Relaxed structures: SnB2TiS6

Biaxial strain was applied to SnB2TiS6 in the (0001) plane. Positive strain is tensile. Indices refer to the conventional cell of the ordered crystal (R-3). The atoms and the rest of the lattice relaxed, so that the only stress is the imposed one.

SnB2TiS6 (R-3), relaxed in LDA (GPAW):
{"group": "R-3", "cell": {"a": 5.936, "c": 18.474}, "sites": [["B", "6c", 0, 0, 0.2609], ["S", "18f", 0.0134, 0.3844, 0.4104], ["Sn", "3b", 0, 0, 0.5], ["Ti", "3a", 0, 0, 0]]}

SnB2TiS6 (R-3), relaxed in TM (VASP):
{"group": "R-3", "cell": {"a": 5.995, "c": 19.019}, "sites": [["B", "6c", 0, 0, 0.2623], ["S", "18f", 0.0154, 0.6307, 0.4094], ["Sn", "3b", 0, 0, 0.5], ["Ti", "3a", 0, 0, 0]]}

SnB2TiS6 (R-3), relaxed in HSEsol (our DFT code):
{"group": "R-3", "cell": {"a": 5.941, "c": 19.231}, "sites": [["B", "6c", 0, 0, 0.2642], ["S", "18f", 0.0135, 0.6308, 0.4079], ["Sn", "3b", 0, 0, 0.5], ["Ti", "3a", 0, 0, 0]]}

SnB2TiS6 (R-3), -0.5% biaxial strain in the (0001) plane, relaxed in HSE06 (our DFT code):
{"group": "R-3", "cell": {"a": 5.95, "c": 19.746}, "sites": [["B", "6c", 0, 0, 0.2649], ["S", "18f", 0.0138, 0.632, 0.4071], ["Sn", "3b", 0, 0, 0.5], ["Ti", "3a", 0, 0, 0]]}

SnB2TiS6 (R-3), -0.5% biaxial strain in the (0001) plane, relaxed in PBEsol (our DFT code):
{"group": "R-3", "cell": {"a": 5.945, "c": 19.082}, "sites": [["B", "6c", 0, 0, 0.2625], ["S", "18f", 0.0129, 0.6307, 0.409], ["Sn", "3b", 0, 0, 0.5], ["Ti", "3a", 0, 0, 0]]}

SnB2TiS6 (R-3), -0.5% biaxial strain in the (0001) plane, relaxed in r2SCAN (our DFT code):
{"group": "R-3", "cell": {"a": 5.976, "c": 19.477}, "sites": [["B", "6c", 0, 0, 0.2629], ["S", "18f", 0.0145, 0.6316, 0.4085], ["Sn", "3b", 0, 0, 0.5], ["Ti", "3a", 0, 0, 0]]}

SnB2TiS6 (R-3), -0.5% biaxial strain in the (0001) plane, relaxed in LDA (GPAW):
{"group": "R-3", "cell": {"a": 5.906, "c": 18.607}, "sites": [["B", "6c", 0, 0, 0.261], ["S", "18f", 0.0127, 0.3823, 0.4102], ["Sn", "3b", 0, 0, 0.5], ["Ti", "3a", 0, 0, 0]]}

SnB2TiS6 (R-3), -0.5% biaxial strain in the (0001) plane, relaxed in TM (VASP):
{"group": "R-3", "cell": {"a": 5.965, "c": 19.183}, "sites": [["B", "6c", 0, 0, 0.2625], ["S", "18f", 0.0148, 0.3824, 0.4091], ["Sn", "3b", 0, 0, 0.5], ["Ti", "3a", 0, 0, 0]]}

SnB2TiS6 (R-3), -0.5% biaxial strain in the (0001) plane, relaxed in HSEsol (our DFT code):
{"group": "R-3", "cell": {"a": 5.911, "c": 19.372}, "sites": [["B", "6c", 0, 0, 0.2643], ["S", "18f", 0.0129, 0.3805, 0.4077], ["Sn", "3b", 0, 0, 0.5], ["Ti", "3a", 0, 0, 0]]}

SnB2TiS6 (R-3), +0.5% biaxial strain in the (0001) plane, relaxed in HSE06 (our DFT code):
{"group": "R-3", "cell": {"a": 6.01, "c": 19.487}, "sites": [["B", "6c", 0, 0, 0.2647], ["S", "18f", 0.015, 0.3861, 0.4075], ["Sn", "3b", 0, 0, 0.5], ["Ti", "3a", 0, 0, 0]]}

SnB2TiS6 (R-3), +0.5% biaxial strain in the (0001) plane, relaxed in PBEsol (our DFT code):
{"group": "R-3", "cell": {"a": 6.004, "c": 18.808}, "sites": [["B", "6c", 0, 0, 0.2623], ["S", "18f", 0.0142, 0.3864, 0.4094], ["Sn", "3b", 0, 0, 0.5], ["Ti", "3a", 0, 0, 0]]}

SnB2TiS6 (R-3), +0.5% biaxial strain in the (0001) plane, relaxed in r2SCAN (our DFT code):
{"group": "R-3", "cell": {"a": 6.036, "c": 19.226}, "sites": [["B", "6c", 0, 0, 0.2628], ["S", "18f", 0.0158, 0.6289, 0.4088], ["Sn", "3b", 0, 0, 0.5], ["Ti", "3a", 0, 0, 0]]}

SnB2TiS6 (R-3), +0.5% biaxial strain in the (0001) plane, relaxed in LDA (GPAW):
{"group": "R-3", "cell": {"a": 5.965, "c": 18.347}, "sites": [["B", "6c", 0, 0, 0.2609], ["S", "18f", 0.0141, 0.3864, 0.4105], ["Sn", "3b", 0, 0, 0.5], ["Ti", "3a", 0, 0, 0]]}

SnB2TiS6 (R-3), +0.5% biaxial strain in the (0001) plane, relaxed in TM (VASP):
{"group": "R-3", "cell": {"a": 6.025, "c": 18.891}, "sites": [["B", "6c", 0, 0, 0.2623], ["S", "18f", 0.016, 0.6292, 0.4096], ["Sn", "3b", 0, 0, 0.5], ["Ti", "3a", 0, 0, 0]]}

SnB2TiS6 (R-3), +0.5% biaxial strain in the (0001) plane, relaxed in HSEsol (our DFT code):
{"group": "R-3", "cell": {"a": 5.97, "c": 19.097}, "sites": [["B", "6c", 0, 0, 0.264], ["S", "18f", 0.0141, 0.6293, 0.4081], ["Sn", "3b", 0, 0, 0.5], ["Ti", "3a", 0, 0, 0]]}

SnB2TiS6 (R-3), +1% biaxial strain in the (0001) plane, relaxed in HSE06 (our DFT code):
{"group": "R-3", "cell": {"a": 6.04, "c": 19.36}, "sites": [["B", "6c", 0, 0, 0.2646], ["S", "18f", 0.0157, 0.3881, 0.4076], ["Sn", "3b", 0, 0, 0.5], ["Ti", "3a", 0, 0, 0]]}

SnB2TiS6 (R-3), +1% biaxial strain in the (0001) plane, relaxed in PBEsol (our DFT code):
{"group": "R-3", "cell": {"a": 6.034, "c": 18.676}, "sites": [["B", "6c", 0, 0, 0.2622], ["S", "18f", 0.015, 0.6266, 0.4096], ["Sn", "3b", 0, 0, 0.5], ["Ti", "3a", 0, 0, 0]]}

SnB2TiS6 (R-3), +1% biaxial strain in the (0001) plane, relaxed in r2SCAN (our DFT code):
{"group": "R-3", "cell": {"a": 6.066, "c": 19.105}, "sites": [["B", "6c", 0, 0, 0.2628], ["S", "18f", 0.0165, 0.6276, 0.4089], ["Sn", "3b", 0, 0, 0.5], ["Ti", "3a", 0, 0, 0]]}

SnB2TiS6 (R-3), +1% biaxial strain in the (0001) plane, relaxed in LDA (GPAW):
{"group": "R-3", "cell": {"a": 5.995, "c": 18.222}, "sites": [["B", "6c", 0, 0, 0.2609], ["S", "18f", 0.0149, 0.3883, 0.4106], ["Sn", "3b", 0, 0, 0.5], ["Ti", "3a", 0, 0, 0]]}

SnB2TiS6 (R-3), +1% biaxial strain in the (0001) plane, relaxed in TM (VASP):
{"group": "R-3", "cell": {"a": 6.055, "c": 18.762}, "sites": [["B", "6c", 0, 0, 0.2622], ["S", "18f", 0.0167, 0.6279, 0.4097], ["Sn", "3b", 0, 0, 0.5], ["Ti", "3a", 0, 0, 0]]}

SnB2TiS6 (R-3), +1% biaxial strain in the (0001) plane, relaxed in HSEsol (our DFT code):
{"group": "R-3", "cell": {"a": 6.0, "c": 18.964}, "sites": [["B", "6c", 0, 0, 0.2639], ["S", "18f", 0.0148, 0.6279, 0.4083], ["Sn", "3b", 0, 0, 0.5], ["Ti", "3a", 0, 0, 0]]}

SnB2TiS6 (R-3), +1% biaxial strain in the (0001) plane, other dimensions held, relaxed in HSE06 (our DFT code):
{"group": "R-3", "cell": {"a": 6.04, "c": 19.618}, "sites": [["B", "6c", 0, 0, 0.2651], ["S", "18f", 0.0157, 0.3874, 0.4071], ["Sn", "3b", 0, 0, 0.5], ["Ti", "3a", 0, 0, 0]]}

SnB2TiS6 (R-3), +1% biaxial strain in the (0001) plane, other dimensions held, relaxed in PBEsol (our DFT code):
{"group": "R-3", "cell": {"a": 6.034, "c": 18.943}, "sites": [["B", "6c", 0, 0, 0.2628], ["S", "18f", 0.0149, 0.6272, 0.4089], ["Sn", "3b", 0, 0, 0.5], ["Ti", "3a", 0, 0, 0]]}

SnB2TiS6 (R-3), +1% biaxial strain in the (0001) plane, other dimensions held, relaxed in r2SCAN (our DFT code):
{"group": "R-3", "cell": {"a": 6.066, "c": 19.35}, "sites": [["B", "6c", 0, 0, 0.2633], ["S", "18f", 0.0165, 0.6281, 0.4084], ["Sn", "3b", 0, 0, 0.5], ["Ti", "3a", 0, 0, 0]]}

SnB2TiS6 (R-3), +1% biaxial strain in the (0001) plane, other dimensions held, relaxed in LDA (GPAW):
{"group": "R-3", "cell": {"a": 5.995, "c": 18.474}, "sites": [["B", "6c", 0, 0, 0.2615], ["S", "18f", 0.0148, 0.3877, 0.41], ["Sn", "3b", 0, 0, 0.5], ["Ti", "3a", 0, 0, 0]]}

SnB2TiS6 (R-3), +1% biaxial strain in the (0001) plane, other dimensions held, relaxed in TM (VASP):
{"group": "R-3", "cell": {"a": 6.055, "c": 19.017}, "sites": [["B", "6c", 0, 0, 0.2628], ["S", "18f", 0.0166, 0.6285, 0.4091], ["Sn", "3b", 0, 0, 0.5], ["Ti", "3a", 0, 0, 0]]}

SnB2TiS6 (R-3), +1% biaxial strain in the (0001) plane, other dimensions held, relaxed in HSEsol (our DFT code):
{"group": "R-3", "cell": {"a": 6.0, "c": 19.234}, "sites": [["B", "6c", 0, 0, 0.2645], ["S", "18f", 0.0148, 0.6287, 0.4077], ["Sn", "3b", 0, 0, 0.5], ["Ti", "3a", 0, 0, 0]]}
